Relaxed structures from a DFT study of these cases:
- the reaction Hf(NMe2)4 → HfC8H24N4(H)* (in which the surface's O-H bond parts, with what it took from the surface in brackets; Hf(NMe2)4 = tetrakis(dimethylamido)hafnium) at a full inhibitor layer of acetylacetone (enol) (bound by Hacac + OH* → C5H7O2* + H2O; 3.3 per nm²), less one molecule per cell, on amorphous HfO2 with 6.7 OH per nm²
- the reaction O-H* + Hf(NMe2)4 → O-Hf(NMe2)3* + HNMe2 (Hf(NMe2)4 = tetrakis(dimethylamido)hafnium) at a full inhibitor layer of acetylacetone (enol) (bound by Hacac + OH* → C5H7O2* + H2O; 3.3 per nm²), less one molecule per cell, on amorphous HfO2 with 6.7 OH per nm²
- tetrakis(dimethylamido)hafnium adsorbed on a full inhibitor layer of acetylacetone (enol) (bound by Hacac + OH* → C5H7O2* + H2O; 3.3 per nm²), less one molecule per cell, on amorphous HfO2 with 6.7 OH per nm²
- the reaction [C5H7O2]* + Hf(NMe2)4 → NMe2* + [C5H7O2]Hf(NMe2)3* (Hf(NMe2)4 = tetrakis(dimethylamido)hafnium) at a full inhibitor layer of acetylacetone (enol) (bound by Hacac + OH* → C5H7O2* + H2O; 3.3 per nm²), less one molecule per cell, on amorphous HfO2 with 6.7 OH per nm²
- the reaction Hf(NMe2)4 → HfC8H24N4(H)* (in which the surface's O-H bond parts, with what it took from the surface in brackets; Hf(NMe2)4 = tetrakis(dimethylamido)hafnium) at a full inhibitor layer of acetylacetone (enol) (bound by Hacac + OH* → C5H7O2* + H2O; 3.3 per nm²) on amorphous HfO2 with 6.7 OH per nm²
- the reaction [C5H7O2]* + Hf(NMe2)4 → NMe2* + [C5H7O2]Hf(NMe2)3* (Hf(NMe2)4 = tetrakis(dimethylamido)hafnium) at a full inhibitor layer of acetylacetone (enol) (bound by Hacac + OH* → C5H7O2* + H2O; 3.3 per nm²) on amorphous HfO2 with 6.7 OH per nm²
- tetrakis(dimethylamido)hafnium adsorbed on a full inhibitor layer of acetylacetone (enol) (bound by Hacac + OH* → C5H7O2* + H2O; 3.3 per nm²) on amorphous HfO2 with 6.7 OH per nm²
- the reaction O-H* + Hf(NMe2)4 → O-Hf(NMe2)3* + HNMe2 (Hf(NMe2)4 = tetrakis(dimethylamido)hafnium) at a full inhibitor layer of acetylacetone (enol) (bound by Hacac + OH* → C5H7O2* + H2O; 3.3 per nm²) on amorphous HfO2 with 6.7 OH per nm²

They can include metastable forms and reference structures, such as a clean host or a free molecule. Learned potentials proposed many of the starting structures, and made any amorphous part.

A slab (C28H62Hf29N4O67), relaxed in r2SCAN+rVV10 with the first 49 atoms held:
190
Lattice="11.0452 0 0 -0.3012 10.8186 0 0 0 35" pbc="T T F"
H 3.936 6.808 6
O 4.147 7.473 6.655
H 0.503 1.544 7.021
H 2.618 3.776 7.005
O 1.034 0.885 7.479
O 1.971 3.436 7.627
H 6.892 8.544 7.691
O 1.544 9.102 7.869
O 9.528 8.735 8.066
Hf 3.057 7.979 8.209
H 4.377 10.627 8.22
O 2.018 6.307 8.3
O 4.565 9.685 8.311
O 6.901 8.257 8.61
Hf -0.088 9.996 8.559
O 10.165 4.413 8.75
Hf 2.333 1.742 8.914
O 4.261 1.958 8.916
Hf 1.026 4.792 8.981
H 6.879 6.044 8.958
O 9.872 0.572 9.287
O 6.962 5.309 9.578
O 7.571 2.533 9.751
Hf 8.725 8.243 9.782
O 1.72 0.124 9.932
Hf 5.617 9.168 10.042
O 1.548 3.061 10.13
Hf 8.717 4.309 10.109
O 3.958 7.954 10.117
Hf 5.618 2.347 10.356
O 9.403 6.454 10.389
O 10.53 9.066 10.431
O 5.564 0.263 10.567
Hf 8.797 1.012 10.78
O 7.66 9.826 10.836
O 0.983 5.385 10.872
O 5.046 4.194 10.951
O 6.887 7.56 10.973
O 9.74 2.813 11.216
Hf 6.206 5.764 11.69
O 1.466 8.172 11.661
Hf 0.733 10.249 11.7
Hf -0.152 6.857 11.828
Hf 0.517 3.438 11.92
O 7.726 4.499 11.956
O 4.279 2.079 12.061
O 6.846 1.814 12.203
Hf 3.387 7.977 12.179
O 5.192 9.052 12.168
O 9.986 0.18 12.238
O 1.017 1.5 12.358
O 4.182 6.152 12.372
O 10.279 5.049 12.574
O 2.796 10.193 12.606
Hf 5.178 0.313 12.69
Hf 4.039 3.956 12.792
O 9.398 8.115 12.774
Hf 7.346 8.696 12.787
O 2.045 4.135 13.15
O 6.777 6.866 13.493
Hf 7.411 3.174 13.605
O 5.779 4.327 13.611
O 6.666 10.451 13.594
O 0.44 9.907 13.707
O 0.407 6.866 13.893
Hf 10.731 1.07 13.964
O -0.07 3.153 14.156
O 8.818 1.752 14.305
O 3.004 8.121 14.275
Hf 10.247 5.134 14.549
O 4.383 0.215 14.639
O 3.783 2.817 14.577
O 8.286 4.75 14.712
Hf 10.108 8.597 14.693
Hf 2.224 10.133 14.701
O 7.935 8.695 14.872
Hf 1.862 3.342 15.034
O 1.502 1.241 15.072
O 6.511 1.86 15.158
H 4.961 6.628 15.227
Hf 7.902 0.184 15.296
O 3.215 5.308 15.31
O 9.616 10.5 15.323
Hf 7.493 6.63 15.43
Hf 1.844 6.861 15.373
O 9.559 6.813 15.567
O 0.77 4.984 15.825
O 0.954 8.664 15.853
Hf 4.717 1.766 15.973
O 5.458 6.474 16.049
O 6.074 10.292 16.624
O 3.155 0.223 16.846
O 5.435 3.697 16.774
H 6.374 3.979 16.757
O 2.962 3.156 16.908
Hf 4.061 5.134 17.092
O 7.551 5.148 17.08
H 0.474 0.682 17.349
O 2.745 6.854 17.299
O 7.846 7.766 17.333
O 8.557 0.855 17.367
H 0.664 9.848 17.474
H 4.026 9.29 17.713
H 2.565 2.966 17.767
H 5.226 8.015 17.821
C 2.484 0.422 17.931
C 6.03 9.937 17.856
H 2.603 7.481 18.009
C 0.767 10.816 17.966
O 5.121 1.552 18.137
H 8.83 3.036 18.084
C 8.281 5.07 18.116
C 8.763 7.448 18.149
H 9.475 9.458 18.131
C 4.944 8.993 18.217
H 10.695 8.215 18.424
C 8.27 0.445 18.531
C 9.006 6.148 18.6
C 9.673 8.525 18.647
C 8.35 3.738 18.77
O 5.29 5.89 18.754
C 6.924 10.383 18.819
H 7.338 3.352 18.929
O 2.962 4.601 18.941
H 0.376 10.798 18.981
C 3.039 1.016 19.067
C 4.364 1.476 19.139
H 9.951 1.519 19.35
H 4.792 8.92 19.294
H 9.753 5.987 19.367
H 1.947 8.982 19.5
C 9.125 0.901 19.692
H 8.898 3.77 19.711
H 9.603 8.666 19.731
H 6.791 10.053 19.842
H 2.427 1.053 19.958
C 5.199 6.001 20.012
H 6.68 7.525 20.122
H 9.519 0.031 20.222
C 3.035 4.871 20.18
H 2.635 7.492 20.183
H 0.883 7.759 20.215
C 1.853 8.25 20.317
H 8.523 1.466 20.408
H 5.275 2.949 20.366
C 4.942 1.912 20.453
H 0.964 4.938 20.615
H 5.825 1.302 20.662
C 6.342 6.672 20.712
C 4.114 5.53 20.768
H 7.186 5.977 20.751
H 1.702 3.37 20.885
C 1.858 4.444 21.007
H 3.577 10.153 21.089
H 4.233 1.829 21.277
H 9.35 6.792 21.406
N 1.965 8.88 21.613
H 8.085 8.986 21.582
H 1.136 0.935 21.731
H 6.089 6.976 21.727
H 4.102 5.705 21.835
H 4.058 8.628 21.859
C 3.291 9.419 21.854
H 1.975 4.683 22.064
C 9.74 7.025 22.407
H 10.724 6.545 22.495
N 9.845 8.456 22.626
C 8.561 9.112 22.567
C 0.974 1.322 22.742
H 0.094 1.983 22.704
H 3.335 9.927 22.828
H 8.671 10.181 22.756
H 1.84 1.953 23.004
H 9.076 6.545 23.143
Hf 0.658 9.093 23.145
H 7.86 8.701 23.312
N 0.792 0.235 23.678
H 3.261 7.627 24.112
N 1.286 7.971 24.732
C 2.585 7.37 24.931
C 0.563 0.719 25.023
H 2.523 6.271 24.979
H 10.702 1.339 25.08
H 1.401 1.334 25.386
H 10.421 8.054 25.606
H 0.142 10.703 25.718
C 0.367 7.629 25.797
H 0.243 6.54 25.896
H 3.052 7.705 25.87
H 0.709 8.008 26.772

A slab (C28H62Hf29N4O67), relaxed in r2SCAN+rVV10 with the first 49 atoms held:
190
Lattice="11.0452 0 0 -0.3012 10.8186 0 0 0 35" pbc="T T F"
H 3.936 6.808 6
O 4.147 7.473 6.655
H 0.503 1.544 7.021
H 2.618 3.776 7.005
O 1.034 0.885 7.479
O 1.971 3.436 7.627
H 6.892 8.544 7.691
O 1.544 9.102 7.869
O 9.528 8.735 8.066
Hf 3.057 7.979 8.209
H 4.377 10.627 8.22
O 2.018 6.307 8.3
O 4.565 9.685 8.311
O 6.901 8.257 8.61
Hf -0.088 9.996 8.559
O 10.165 4.413 8.75
Hf 2.333 1.742 8.914
O 4.261 1.958 8.916
Hf 1.026 4.792 8.981
H 6.879 6.044 8.958
O 9.872 0.572 9.287
O 6.962 5.309 9.578
O 7.571 2.533 9.751
Hf 8.725 8.243 9.782
O 1.72 0.124 9.932
Hf 5.617 9.168 10.042
O 1.548 3.061 10.13
Hf 8.717 4.309 10.109
O 3.958 7.954 10.117
Hf 5.618 2.347 10.356
O 9.403 6.454 10.389
O 10.53 9.066 10.431
O 5.564 0.263 10.567
Hf 8.797 1.012 10.78
O 7.66 9.826 10.836
O 0.983 5.385 10.872
O 5.046 4.194 10.951
O 6.887 7.56 10.973
O 9.74 2.813 11.216
Hf 6.206 5.764 11.69
O 1.466 8.172 11.661
Hf 0.733 10.249 11.7
Hf -0.152 6.857 11.828
Hf 0.517 3.438 11.92
O 7.726 4.499 11.956
O 4.279 2.079 12.061
O 6.846 1.814 12.203
Hf 3.387 7.977 12.179
O 5.192 9.052 12.168
O 9.985 0.18 12.238
O 1.017 1.5 12.36
O 4.183 6.152 12.371
O 10.28 5.049 12.575
O 2.795 10.194 12.606
Hf 5.178 0.313 12.69
Hf 4.038 3.956 12.792
O 9.398 8.115 12.775
Hf 7.346 8.696 12.787
O 2.044 4.134 13.149
O 6.777 6.867 13.492
Hf 7.41 3.173 13.605
O 5.779 4.326 13.611
O 6.665 10.45 13.597
O 0.439 9.907 13.707
O 0.406 6.866 13.893
Hf 10.73 1.07 13.965
O -0.07 3.153 14.158
O 8.818 1.752 14.307
O 3.005 8.122 14.274
O 4.382 0.213 14.641
O 3.781 2.814 14.573
Hf 10.249 5.134 14.55
O 8.287 4.752 14.709
Hf 10.108 8.597 14.695
Hf 2.222 10.133 14.702
O 7.936 8.694 14.873
Hf 1.862 3.34 15.033
O 1.501 1.238 15.076
O 6.511 1.858 15.159
H 4.963 6.664 15.228
Hf 7.901 0.185 15.299
O 3.214 5.311 15.3
O 9.615 10.5 15.324
Hf 7.496 6.632 15.428
Hf 1.843 6.864 15.373
O 9.562 6.813 15.572
O 0.773 4.985 15.827
O 0.953 8.666 15.85
Hf 4.714 1.765 15.973
O 5.46 6.488 16.045
O 6.079 10.296 16.636
H 6.376 3.98 16.734
O 5.437 3.701 16.753
O 3.159 0.22 16.851
O 2.971 3.148 16.9
Hf 4.068 5.137 17.073
O 7.546 5.146 17.071
H 0.483 0.539 17.325
O 2.766 6.878 17.288
O 7.842 7.766 17.334
O 8.569 0.853 17.371
H 0.734 9.742 17.575
H 4.035 9.289 17.703
H 2.569 2.961 17.758
C 2.495 0.402 17.944
H 5.238 8.025 17.876
C 6.031 9.952 17.871
H 2.628 7.502 18.002
C 0.795 10.747 17.998
O 5.118 1.57 18.138
H 8.767 3.033 18.143
C 8.225 5.067 18.14
H 9.521 9.42 18.123
C 8.73 7.439 18.177
C 4.942 9.012 18.238
C 8.281 0.451 18.538
C 8.94 6.142 18.648
H 10.662 8.156 18.616
O 5.296 5.869 18.749
C 9.633 8.51 18.705
C 8.255 3.738 18.802
C 6.928 10.399 18.832
H 7.235 3.356 18.912
O 2.925 4.645 18.888
H 0.394 10.787 19.009
C 3.042 1.016 19.075
C 4.356 1.507 19.138
H 9.966 1.525 19.348
H 4.765 8.972 19.313
H 9.649 5.978 19.449
C 9.139 0.912 19.695
H 8.757 3.772 19.769
H 9.444 8.721 19.762
H 2.184 9.254 19.865
H 6.788 10.081 19.858
H 2.436 1.036 19.971
C 5.121 6.095 19.982
C 2.901 5.068 20.085
H 6.665 7.549 20.078
H 9.532 0.048 20.238
H 5.165 3.064 20.328
H 8.539 1.484 20.406
C 4.913 2.005 20.44
H 0.857 5.464 20.419
H 0.695 8.515 20.47
H 5.842 1.47 20.652
H 1.304 3.785 20.656
C 3.956 5.754 20.685
C 6.246 6.765 20.71
C 1.745 8.694 20.703
C 1.631 4.809 20.835
H 2.261 7.724 20.75
H 7.05 6.041 20.874
H 4.218 1.888 21.271
H 9.641 6.907 21.506
H 3.783 10.21 21.499
H 7.992 8.808 21.574
H 1.272 1.695 21.73
H 3.874 6.031 21.727
H 5.932 7.169 21.672
H 1.721 4.999 21.903
N 1.873 9.427 21.949
H 10.757 2.5 21.976
C 3.265 9.645 22.288
H 3.809 8.696 22.417
C 0.556 2.013 22.491
C 9.957 7.219 22.513
H -0.026 6.957 22.613
C 8.374 9.03 22.58
N 9.758 8.639 22.724
H 8.262 10.104 22.749
H 1.04 2.783 23.112
H 9.397 6.61 23.238
Hf 0.336 9.738 23.25
H 3.358 10.21 23.221
N 0.126 0.883 23.272
H 7.725 8.501 23.295
H 9.299 1.689 23.864
C 10.217 1.261 24.297
H 9.923 0.392 24.897
H 10.635 2.008 24.989
N 0.948 9.258 25.14
H 0.118 7.331 25.215
H 2.161 0.311 25.424
C 0.713 8.01 25.831
C 1.726 10.175 25.944
H 1.655 7.497 26.081
H 2.727 9.777 26.174
H 0.168 8.161 26.775
H 1.236 10.391 26.906

A slab (C28H62Hf29N4O67), relaxed in r2SCAN+rVV10 with the first 49 atoms held:
190
Lattice="11.0452 0 0 -0.3012 10.8186 0 0 0 35" pbc="T T F"
H 3.936 6.808 6
O 4.147 7.473 6.655
H 0.503 1.544 7.021
H 2.618 3.776 7.005
O 1.034 0.885 7.479
O 1.971 3.436 7.627
H 6.892 8.544 7.691
O 1.544 9.102 7.869
O 9.528 8.735 8.066
Hf 3.057 7.979 8.209
H 4.377 10.627 8.22
O 2.018 6.307 8.3
O 4.565 9.685 8.311
O 6.901 8.257 8.61
Hf -0.088 9.996 8.559
O 10.165 4.413 8.75
Hf 2.333 1.742 8.914
O 4.261 1.958 8.916
Hf 1.026 4.792 8.981
H 6.879 6.044 8.958
O 9.872 0.572 9.287
O 6.962 5.309 9.578
O 7.571 2.533 9.751
Hf 8.725 8.243 9.782
O 1.72 0.124 9.932
Hf 5.617 9.168 10.042
O 1.548 3.061 10.13
Hf 8.717 4.309 10.109
O 3.958 7.954 10.117
Hf 5.618 2.347 10.356
O 9.403 6.454 10.389
O 10.53 9.066 10.431
O 5.564 0.263 10.567
Hf 8.797 1.012 10.78
O 7.66 9.826 10.836
O 0.983 5.385 10.872
O 5.046 4.194 10.951
O 6.887 7.56 10.973
O 9.74 2.813 11.216
Hf 6.206 5.764 11.69
O 1.466 8.172 11.661
Hf 0.733 10.249 11.7
Hf -0.152 6.857 11.828
Hf 0.517 3.438 11.92
O 7.726 4.499 11.956
O 4.279 2.079 12.061
O 6.846 1.814 12.203
Hf 3.387 7.977 12.179
O 5.192 9.052 12.168
O 9.987 0.18 12.237
O 1.018 1.5 12.359
O 4.182 6.152 12.372
O 10.279 5.049 12.573
O 2.797 10.194 12.606
Hf 5.176 0.313 12.691
Hf 4.038 3.956 12.792
O 9.399 8.115 12.773
Hf 7.346 8.696 12.787
O 2.045 4.136 13.152
O 6.777 6.867 13.492
Hf 7.409 3.172 13.606
O 5.779 4.327 13.611
O 6.665 10.45 13.593
O 0.441 9.908 13.707
O 0.408 6.865 13.892
Hf 10.732 1.071 13.965
O -0.07 3.153 14.157
O 8.818 1.752 14.304
O 3.004 8.12 14.275
Hf 10.247 5.133 14.548
O 4.382 0.215 14.641
O 3.782 2.817 14.578
O 8.286 4.75 14.711
Hf 10.109 8.597 14.692
Hf 2.224 10.131 14.703
O 7.937 8.696 14.871
Hf 1.862 3.343 15.036
O 1.502 1.24 15.075
O 6.509 1.861 15.156
H 4.964 6.622 15.223
Hf 7.901 0.185 15.295
O 3.217 5.307 15.314
O 9.616 10.5 15.323
Hf 7.495 6.632 15.429
Hf 1.843 6.86 15.375
O 9.559 6.814 15.564
O 0.77 4.985 15.825
O 0.954 8.662 15.851
Hf 4.715 1.766 15.974
O 5.46 6.474 16.047
O 6.076 10.296 16.625
O 3.154 0.218 16.847
O 5.438 3.698 16.774
H 6.378 3.975 16.757
O 2.965 3.154 16.909
Hf 4.067 5.137 17.094
O 7.558 5.152 17.078
H 0.476 0.592 17.325
O 2.746 6.854 17.301
O 7.842 7.768 17.33
O 8.557 0.862 17.36
H 0.704 9.778 17.526
H 4.024 9.316 17.748
H 2.57 2.957 17.768
H 5.214 8.026 17.786
C 2.486 0.404 17.937
C 6.034 9.941 17.857
H 2.6 7.477 18.014
C 0.779 10.769 17.979
O 5.116 1.552 18.137
H 8.793 3.029 18.079
C 8.294 5.076 18.11
C 8.758 7.456 18.148
H 9.522 9.442 18.084
C 4.952 8.994 18.219
C 8.274 0.454 18.526
C 9.024 6.156 18.585
H 10.657 8.215 18.676
C 9.62 8.55 18.694
C 8.355 3.75 18.774
O 5.302 5.9 18.751
C 6.931 10.39 18.818
O 2.98 4.599 18.948
H 7.339 3.394 18.972
H 0.379 10.785 18.991
C 3.039 1.001 19.073
C 4.363 1.465 19.142
H 9.961 1.527 19.329
H 4.826 8.892 19.297
H 9.77 6 19.354
H 1.944 8.955 19.563
C 9.13 0.922 19.681
H 8.934 3.78 19.696
H 9.366 8.785 19.732
H 6.802 10.06 19.842
H 2.433 1.025 19.969
C 5.228 5.99 20.012
H 6.687 7.536 20.142
H 9.515 0.059 20.229
C 3.072 4.844 20.19
H 2.621 7.443 20.211
H 0.878 7.753 20.312
H 8.531 1.505 20.385
H 5.288 2.922 20.379
C 1.863 8.22 20.379
C 4.948 1.886 20.458
H 5.828 1.268 20.657
H 1.017 4.945 20.687
H 7.231 5.975 20.704
C 6.376 6.656 20.709
H 1.715 3.342 20.846
C 4.156 5.498 20.774
C 1.906 4.403 21.025
H 3.632 10.101 21.078
H 4.241 1.798 21.283
H 9.346 6.921 21.41
H 6.141 6.923 21.74
N 2.035 8.841 21.672
H 8.141 9.135 21.685
H 1.06 0.834 21.809
H 4.159 5.653 21.845
H 4.134 8.571 21.824
C 3.374 9.369 21.856
H 2.056 4.58 22.09
C 9.737 7.107 22.421
H 10.699 6.581 22.503
N 9.901 8.524 22.686
C 8.643 9.23 22.661
C 1.068 1.253 22.822
H 3.464 9.873 22.828
H 0.215 1.947 22.897
H 1.986 1.857 22.927
H 8.8 10.292 22.86
H 9.046 6.632 23.138
Hf 0.741 9.069 23.215
H 7.941 8.84 23.418
N 0.997 0.198 23.809
H 3.296 7.483 24.089
N 1.353 7.887 24.76
H 2.517 6.126 24.923
C 2.626 7.223 24.913
C 0.998 0.716 25.158
H 0.13 1.368 25.343
H 1.902 1.31 25.368
H 10.509 8.038 25.67
C 0.434 7.552 25.827
H 0.253 6.467 25.886
H 3.124 7.505 25.855
H 0.664 10.716 25.882
H 0.812 7.874 26.81

A slab (C20H38Hf28O67), relaxed in r2SCAN+rVV10 with the first 49 atoms held:
153
Lattice="11.0452 0 0 -0.3012 10.8186 0 0 0 30" pbc="T T F"
H 3.936 6.808 6
O 4.147 7.473 6.655
H 0.503 1.544 7.021
H 2.618 3.776 7.005
O 1.034 0.885 7.479
O 1.971 3.436 7.627
H 6.892 8.544 7.691
O 1.544 9.102 7.87
O 9.528 8.735 8.066
Hf 3.057 7.979 8.209
H 4.377 10.627 8.22
O 2.018 6.307 8.3
O 4.565 9.685 8.312
O 6.901 8.257 8.61
Hf -0.088 9.996 8.559
O 10.165 4.413 8.75
Hf 2.333 1.742 8.914
O 4.261 1.958 8.916
Hf 1.026 4.792 8.981
H 6.879 6.044 8.958
O 9.872 0.572 9.287
O 6.962 5.309 9.578
O 7.571 2.533 9.751
Hf 8.725 8.243 9.782
O 1.72 0.124 9.932
Hf 5.617 9.168 10.042
O 1.548 3.061 10.13
Hf 8.717 4.309 10.109
O 3.958 7.954 10.117
Hf 5.618 2.347 10.356
O 9.403 6.454 10.389
O 10.53 9.066 10.431
O 5.564 0.263 10.567
Hf 8.797 1.012 10.78
O 7.66 9.826 10.836
O 0.983 5.385 10.872
O 5.046 4.194 10.951
O 6.887 7.56 10.973
O 9.74 2.813 11.216
Hf 6.206 5.764 11.69
O 1.466 8.172 11.661
Hf 0.733 10.249 11.7
Hf -0.152 6.857 11.828
Hf 0.517 3.438 11.92
O 7.726 4.499 11.956
O 4.279 2.079 12.061
O 6.846 1.814 12.203
Hf 3.387 7.977 12.179
O 5.192 9.052 12.168
O 9.988 0.181 12.236
O 1.02 1.5 12.361
O 4.183 6.153 12.369
O 10.279 5.048 12.575
O 2.796 10.193 12.606
Hf 5.178 0.313 12.69
Hf 4.037 3.957 12.79
O 9.398 8.115 12.778
Hf 7.347 8.693 12.788
O 2.044 4.136 13.15
O 6.781 6.867 13.498
Hf 7.409 3.177 13.603
O 5.778 4.328 13.608
O 6.666 10.448 13.593
O 0.439 9.907 13.706
O 0.406 6.864 13.891
Hf 10.732 1.07 13.964
O -0.069 3.152 14.158
O 8.818 1.753 14.3
O 3.01 8.118 14.274
O 4.38 0.211 14.643
O 3.781 2.814 14.569
Hf 10.248 5.132 14.551
O 8.286 4.756 14.714
Hf 10.112 8.596 14.699
Hf 2.221 10.129 14.703
O 7.936 8.695 14.88
Hf 1.862 3.336 15.033
O 1.502 1.235 15.081
O 6.507 1.863 15.152
H 4.967 6.696 15.248
Hf 7.904 0.189 15.291
O 3.221 5.311 15.301
O 9.617 10.501 15.321
Hf 7.506 6.643 15.439
Hf 1.844 6.86 15.369
O 9.569 6.812 15.577
O 0.777 4.982 15.823
O 0.956 8.662 15.842
Hf 4.711 1.764 15.969
O 5.466 6.501 16.06
O 6.078 10.311 16.622
O 5.44 3.705 16.75
H 6.377 3.987 16.712
O 3.147 0.196 16.855
O 2.974 3.142 16.897
Hf 4.068 5.138 17.072
O 7.541 5.169 17.076
H 0.473 0.297 17.344
O 8.567 0.87 17.348
O 2.765 6.875 17.286
O 7.891 7.793 17.359
H 4.049 9.271 17.639
H 0.828 9.563 17.709
H 2.571 2.953 17.754
H 5.264 8.044 17.917
C 6.022 9.982 17.861
C 2.497 0.341 17.96
H 2.614 7.48 18.012
O 5.093 1.577 18.135
C 0.829 10.598 18.055
H 8.638 3.033 18.177
C 8.16 5.077 18.181
C 4.935 9.039 18.224
C 8.687 7.443 18.279
H 9.591 9.371 18.317
C 8.273 0.483 18.517
C 8.857 6.136 18.74
C 8.13 3.744 18.833
O 5.265 5.89 18.774
C 6.911 10.446 18.821
H 7.097 3.393 18.914
O 2.919 4.627 18.888
C 9.48 8.512 18.972
C 3.03 0.987 19.08
C 4.332 1.508 19.136
H 0.431 10.686 19.063
H 9.954 1.575 19.302
H 10.462 8.13 19.257
H 4.713 9.043 19.292
H 9.471 5.966 19.614
C 9.14 0.952 19.663
H 8.607 3.756 19.811
H 8.963 8.83 19.88
H 6.762 10.146 19.85
H 2.429 1.004 19.979
C 2.806 5.166 20.034
C 5.001 6.245 19.959
H 6.589 7.657 20.078
H 9.553 0.091 20.191
H 0.695 5.115 20.187
H 5.029 3.112 20.332
H 8.545 1.513 20.385
C 4.881 2.032 20.431
H 5.863 1.586 20.6
C 3.771 6.001 20.595
C 6.102 6.924 20.72
C 1.557 4.819 20.789
H 1.502 3.733 20.904
H 6.862 6.18 20.973
H 4.228 1.836 21.279
H 3.619 6.377 21.597
H 5.742 7.392 21.636
H 1.508 5.293 21.768

A slab (C28H62Hf29N4O67), relaxed in r2SCAN+rVV10 with the first 49 atoms held:
190
Lattice="11.0452 0 0 -0.3012 10.8186 0 0 0 35" pbc="T T F"
H 3.936 6.808 6
O 4.147 7.473 6.655
H 0.503 1.544 7.021
H 2.618 3.776 7.005
O 1.034 0.885 7.479
O 1.971 3.436 7.627
H 6.892 8.544 7.691
O 1.544 9.102 7.869
O 9.528 8.735 8.066
Hf 3.057 7.979 8.209
H 4.377 10.627 8.22
O 2.018 6.307 8.3
O 4.565 9.685 8.311
O 6.901 8.257 8.61
Hf -0.088 9.996 8.559
O 10.165 4.413 8.75
Hf 2.333 1.742 8.914
O 4.261 1.958 8.916
Hf 1.026 4.792 8.981
H 6.879 6.044 8.958
O 9.872 0.572 9.287
O 6.962 5.309 9.578
O 7.571 2.533 9.751
Hf 8.725 8.243 9.782
O 1.72 0.124 9.932
Hf 5.617 9.168 10.042
O 1.548 3.061 10.13
Hf 8.717 4.309 10.109
O 3.958 7.954 10.117
Hf 5.618 2.347 10.356
O 9.403 6.454 10.389
O 10.53 9.066 10.431
O 5.564 0.263 10.567
Hf 8.797 1.012 10.78
O 7.66 9.826 10.836
O 0.983 5.385 10.872
O 5.046 4.194 10.951
O 6.887 7.56 10.973
O 9.74 2.813 11.216
Hf 6.206 5.764 11.69
O 1.466 8.172 11.661
Hf 0.733 10.249 11.7
Hf -0.152 6.857 11.828
Hf 0.517 3.438 11.92
O 7.726 4.499 11.956
O 4.279 2.079 12.061
O 6.846 1.814 12.203
Hf 3.387 7.977 12.179
O 5.192 9.052 12.168
O 9.992 0.173 12.225
O 1.018 1.506 12.369
O 4.147 6.138 12.391
O 10.282 5.038 12.561
O 2.799 10.192 12.595
Hf 5.201 0.319 12.688
Hf 4.028 3.942 12.771
O 9.387 8.12 12.75
Hf 7.329 8.678 12.798
O 2.045 4.132 13.214
O 6.771 6.85 13.491
Hf 7.402 3.182 13.622
O 5.764 4.329 13.588
O 6.647 10.441 13.605
O 0.442 9.907 13.716
O 0.422 6.88 13.851
Hf 10.687 1.051 13.953
O 10.948 3.131 14.175
O 8.788 1.732 14.29
O 3.01 8.155 14.288
Hf 10.309 5.135 14.521
O 4.332 0.373 14.582
O 3.783 3.018 14.702
O 8.336 4.729 14.676
Hf 10.077 8.592 14.666
Hf 2.251 10.177 14.678
O 7.938 8.672 14.859
O 1.463 1.215 15.074
Hf 1.828 3.227 15.08
O 6.492 1.893 15.179
Hf 7.87 0.182 15.318
O 9.59 10.498 15.324
Hf 7.516 6.584 15.446
Hf 1.82 6.981 15.425
O 9.605 6.796 15.513
O 0.962 5.011 15.698
H 4.931 6.709 15.715
O 0.923 8.656 15.887
Hf 4.725 1.817 16.058
O 5.645 6.329 16.245
O 5.946 10.205 16.48
O 3.123 6.36 16.731
O 3.14 0.193 16.757
H 6.39 3.914 16.874
O 2.918 3.229 17.004
O 5.458 3.641 16.953
H 9.413 3.194 17.072
O 7.809 5.132 17.117
H 0.507 0.65 17.276
O 7.95 7.766 17.298
O 8.335 0.839 17.358
H 3.94 8.961 17.419
H 0.555 9.78 17.473
H 5.242 7.826 17.722
C 5.876 9.795 17.7
Hf 4.2 5.076 17.756
C 8.883 5.121 17.806
C 2.49 0.237 17.89
H 2.471 3.086 17.851
C 0.742 10.758 17.913
C 9.55 3.795 17.976
C 4.834 8.797 18.017
C 8.906 7.539 18.105
H 9.489 9.571 18.111
O 5.073 1.447 18.169
H 10.609 3.908 18.208
C 9.446 6.27 18.353
C 7.979 0.41 18.506
H 0.995 7.422 18.616
C 6.708 10.258 18.707
H 9.066 3.24 18.776
C 9.49 8.727 18.797
H 2.703 7.34 18.948
H 0.357 10.799 18.93
H 10.33 6.187 18.971
C 3.118 0.542 19.078
H 10.496 8.531 19.149
H 4.593 8.767 19.078
C 4.426 1.032 19.171
O 5.556 5.766 19.171
O 3.062 4.796 19.279
C 1.751 7.628 19.392
H 9.709 1.158 19.52
H 6.979 7.793 19.458
H 1.776 8.722 19.529
H 0.358 2.271 19.624
C 8.653 0.983 19.717
H 8.877 8.997 19.659
H 6.525 9.916 19.713
H 0.783 4.6 19.784
H 2.567 0.387 19.995
H 8.193 1.944 19.971
H 2.072 2.58 19.976
C 6.347 5.885 20.162
C 1.059 2.68 20.361
C 6.987 7.212 20.371
C 5.039 1.106 20.526
H 6.024 1.558 20.483
H 8.541 0.327 20.581
N 1.529 6.943 20.642
N 0.81 4.083 20.659
H 7.999 7.108 20.762
H 9.756 3.803 20.91
H 5.095 0.109 20.969
H 3.41 8.586 21.017
C 6.659 4.873 21.087
H 6.394 7.734 21.128
H 4.394 1.714 21.164
H 10.626 7.651 21.16
H 0.971 2.09 21.275
Hf 2.806 5.413 21.264
C 10.611 4.293 21.394
O 4.499 4.005 21.475
H 10.41 5.36 21.462
C 0.624 7.647 21.518
H 7.6 4.997 21.614
H 0.912 8.707 21.648
C 5.749 4 21.686
C 3.964 8.327 21.919
H 4.955 8.822 21.86
N 4.081 6.901 22.082
H 10.722 3.897 22.403
H 0.611 7.189 22.51
H 7.242 2.687 22.561
H 2.487 2.73 22.764
C 6.262 3.108 22.793
H 3.456 8.806 22.777
H 5.551 2.314 23.008
H 5.939 6.927 23.129
N 2.233 4.772 23.167
C 4.881 6.637 23.26
H 4.848 5.581 23.529
C 2.165 3.393 23.571
H 6.37 3.71 23.7
H 1.154 3.075 23.886
H 2.144 6.687 24.017
H 4.511 7.203 24.13
C 1.967 5.644 24.286
H 2.829 3.193 24.43
H 0.925 5.561 24.644
H 2.614 5.411 25.148
